Relaxed structures from a DFT study of the gas-phase reaction WCl5 + cyclo[OSiH2OSiH2OSiH2] → W(OSiH2OSiH2OSiH2Cl)Cl4; second reactant: a molecular model of a siloxane ring of three Si, surface modeled: silica

They can include metastable forms and fragments. Learned potentials proposed many of the starting structures.

A free molecule (5 Cl, 6 H, 3 O, 3 Si and 1 W atoms, doublet), relaxed in ωB97X-D3(BJ):
18
pbc="F F F"
W 2.241 -0.076 -0.071
Cl 0.645 -1.529 0.933
Cl 3.739 -0.469 1.553
Cl 2.756 -1.813 -1.464
Cl 3.645 1.344 -1.205
O 1.282 1.287 0.675
Si -0.062 1.633 1.602
H 0.095 0.926 2.887
H -0.083 3.1 1.746
O -1.403 1.168 0.817
Si -2.418 -0.085 0.549
H -2.327 -1.08 1.635
H -3.781 0.467 0.423
O -2.063 -0.786 -0.89
Si -0.956 -1.122 -2.008
H -0.228 -2.376 -1.793
H -1.562 -1.014 -3.348
Cl 0.481 0.423 -2.041

The reactants' complex (5 Cl, 6 H, 3 O, 3 Si and 1 W atoms, doublet), relaxed in ωB97X-D3(BJ):
18
pbc="F F F"
W -1.976 1.278 -0.878
Cl -0.829 2.997 0.06
Cl -3.054 0.887 1.139
Cl -2.564 -0.803 -1.569
Cl -3.738 2.417 -1.66
Cl -0.811 1.613 -2.857
O 1.948 -1.409 -0.486
Si 0.989 -0.311 -1.227
H 0.348 -0.98 -2.362
H 1.767 0.9 -1.531
O -0.206 0.133 -0.091
Si -0.19 -0.204 1.582
H -1.141 -1.303 1.809
H -0.432 1.035 2.324
O 1.325 -0.705 1.94
Si 2.421 -1.566 1.076
H 2.381 -2.995 1.45
H 3.763 -0.982 1.281
